Relaxed structures: Ta2Nb3

In Ta2Nb3, every Nb atom was replaced by V, Zr or Mo. Each began in the structure of Ta2Nb3, and the atoms and the lattice relaxed within its symmetry.

Ta2Nb3 (Fmmm), relaxed in PBEsol (our DFT code):
{"group": "Fmmm", "cell": {"a": 3.271, "b": 4.652, "c": 23.125}, "sites": [["Nb", "4a", 0, 0, 0], ["Nb", "8i", 0, 0, 0.4001], ["Ta", "8i", 0, 0, 0.2]]}

Ta2Nb3 (Fmmm), relaxed in LDA (VASP):
{"group": "Fmmm", "cell": {"a": 3.257, "b": 4.628, "c": 23.056}, "sites": [["Nb", "4a", 0, 0, 0], ["Nb", "8i", 0, 0, 0.3995], ["Ta", "8i", 0, 0, 0.2004]]}

Ta2Nb3 (Fmmm), relaxed in r2SCAN+SOC (our DFT code):
{"group": "Fmmm", "cell": {"a": 3.302, "b": 4.675, "c": 23.396}, "sites": [["Nb", "4a", 0, 0, 0], ["Nb", "8i", 0, 0, 0.3997], ["Ta", "8i", 0, 0, 0.2003]]}

Ta2Nb3 (Fmmm), relaxed in TM (VASP):
{"group": "Fmmm", "cell": {"a": 3.291, "b": 4.663, "c": 23.31}, "sites": [["Nb", "4a", 0, 0, 0], ["Nb", "8i", 0, 0, 0.3999], ["Ta", "8i", 0, 0, 0.2001]]}

Ta2Nb3 (Fmmm), relaxed in HSEsol (our DFT code):
{"group": "Fmmm", "cell": {"a": 3.278, "b": 4.649, "c": 23.052}, "sites": [["Nb", "4a", 0, 0, 0], ["Nb", "8i", 0, 0, 0.4002], ["Ta", "8i", 0, 0, 0.1998]]}

Ta2Nb3 (Fmmm), relaxed in HSE06 (our DFT code):
{"group": "Fmmm", "cell": {"a": 3.3, "b": 4.679, "c": 23.256}, "sites": [["Nb", "4a", 0, 0, 0], ["Nb", "8i", 0, 0, 0.4002], ["Ta", "8i", 0, 0, 0.1998]]}

Ta2Nb3 (Fmmm), relaxed in rev-vdW-DF2 (CP2K):
{"group": "Fmmm", "cell": {"a": 3.298, "b": 4.676, "c": 23.353}, "sites": [["Nb", "4a", 0, 0, 0], ["Nb", "8i", 0, 0, 0.3996], ["Ta", "8i", 0, 0, 0.2003]]}

Ta2V3 (Fmmm), relaxed in PBEsol (our DFT code):
{"group": "Fmmm", "cell": {"a": 3.146, "b": 4.505, "c": 21.069}, "sites": [["Ta", "8i", 0, 0, 0.1921], ["V", "4a", 0, 0, 0], ["V", "8i", 0, 0, 0.4113]]}

Ta2V3 (Fmmm), relaxed in HSE06 (our DFT code):
{"group": "Fmmm", "cell": {"a": 3.197, "b": 4.566, "c": 20.797}, "sites": [["Ta", "8i", 0, 0, 0.1904], ["V", "4a", 0, 0, 0], ["V", "8i", 0, 0, 0.4116]]}

Ta2Zr3 (Fmmm), unstable to distortion according to a learned potential, relaxed in PBEsol (our DFT code):
{"group": "Fmmm", "cell": {"a": 3.337, "b": 4.829, "c": 24.964}, "sites": [["Ta", "8i", 0, 0, 0.2061], ["Zr", "4a", 0, 0, 0], ["Zr", "8i", 0, 0, 0.3907]]}

Ta2Zr3 (Fmmm), unstable to distortion according to a learned potential, relaxed in HSE06 (our DFT code):
{"group": "Fmmm", "cell": {"a": 3.307, "b": 4.964, "c": 25.478}, "sites": [["Ta", "8i", 0, 0, 0.2067], ["Zr", "4a", 0, 0, 0], ["Zr", "8i", 0, 0, 0.3896]]}

Ta2Mo3 (Fmmm), relaxed in r2SCAN (our DFT code):
{"group": "Fmmm", "cell": {"a": 3.183, "b": 4.607, "c": 22.509}, "sites": [["Mo", "4a", 0, 0, 0], ["Mo", "8i", 0, 0, 0.4039], ["Ta", "8i", 0, 0, 0.1967]]}

Ta2Mo3 (Fmmm), relaxed in PBEsol (our DFT code):
{"group": "Fmmm", "cell": {"a": 3.165, "b": 4.568, "c": 22.375}, "sites": [["Mo", "4a", 0, 0, 0], ["Mo", "8i", 0, 0, 0.4038], ["Ta", "8i", 0, 0, 0.1968]]}

Ta2Mo3 (Fmmm), relaxed in LDA (VASP):
{"group": "Fmmm", "cell": {"a": 3.15, "b": 4.534, "c": 22.265}, "sites": [["Mo", "4a", 0, 0, 0], ["Mo", "8i", 0, 0, 0.4037], ["Ta", "8i", 0, 0, 0.1968]]}

Ta2Mo3 (Fmmm), relaxed in r2SCAN+SOC (our DFT code):
{"group": "Fmmm", "cell": {"a": 3.183, "b": 4.61, "c": 22.491}, "sites": [["Mo", "4a", 0, 0, 0], ["Mo", "8i", 0, 0, 0.4038], ["Ta", "8i", 0, 0, 0.1967]]}

Ta2Mo3 (Fmmm), relaxed in TM (VASP):
{"group": "Fmmm", "cell": {"a": 3.181, "b": 4.592, "c": 22.504}, "sites": [["Mo", "4a", 0, 0, 0], ["Mo", "8i", 0, 0, 0.4036], ["Ta", "8i", 0, 0, 0.1969]]}

Ta2Mo3 (Fmmm), relaxed in HSEsol (our DFT code):
{"group": "Fmmm", "cell": {"a": 3.151, "b": 4.563, "c": 22.304}, "sites": [["Mo", "4a", 0, 0, 0], ["Mo", "8i", 0, 0, 0.4043], ["Ta", "8i", 0, 0, 0.1963]]}

Ta2Mo3 (Fmmm), relaxed in HSE06 (our DFT code):
{"group": "Fmmm", "cell": {"a": 3.17, "b": 4.598, "c": 22.433}, "sites": [["Mo", "4a", 0, 0, 0], ["Mo", "8i", 0, 0, 0.4044], ["Ta", "8i", 0, 0, 0.1962]]}

Ta2Mo3 (Fmmm), relaxed in rev-vdW-DF2 (CP2K):
{"group": "Fmmm", "cell": {"a": 3.191, "b": 4.604, "c": 22.528}, "sites": [["Mo", "4a", 0, 0, 0], ["Mo", "8i", 0, 0, 0.4034], ["Ta", "8i", 0, 0, 0.197]]}

Ta2Zr3 (Fmmm), held on the lattice of Ta2Nb3, relaxed in r2SCAN (our DFT code):
{"group": "Fmmm", "cell": {"a": 3.303, "b": 4.674, "c": 23.403}, "sites": [["Ta", "8i", 0, 0, 0.2043], ["Zr", "4a", 0, 0, 0], ["Zr", "8i", 0, 0, 0.3943]]}

Ta2Zr3 (Fmmm), held on the lattice of Ta2Nb3, relaxed in PBEsol (our DFT code):
{"group": "Fmmm", "cell": {"a": 3.271, "b": 4.652, "c": 23.124}, "sites": [["Ta", "8i", 0, 0, 0.2037], ["Zr", "4a", 0, 0, 0], ["Zr", "8i", 0, 0, 0.3951]]}

Ta2Zr3 (Fmmm), held on the lattice of Ta2Nb3, relaxed in HSE06 (our DFT code):
{"group": "Fmmm", "cell": {"a": 3.299, "b": 4.678, "c": 23.265}, "sites": [["Ta", "8i", 0, 0, 0.2041], ["Zr", "4a", 0, 0, 0], ["Zr", "8i", 0, 0, 0.3944]]}
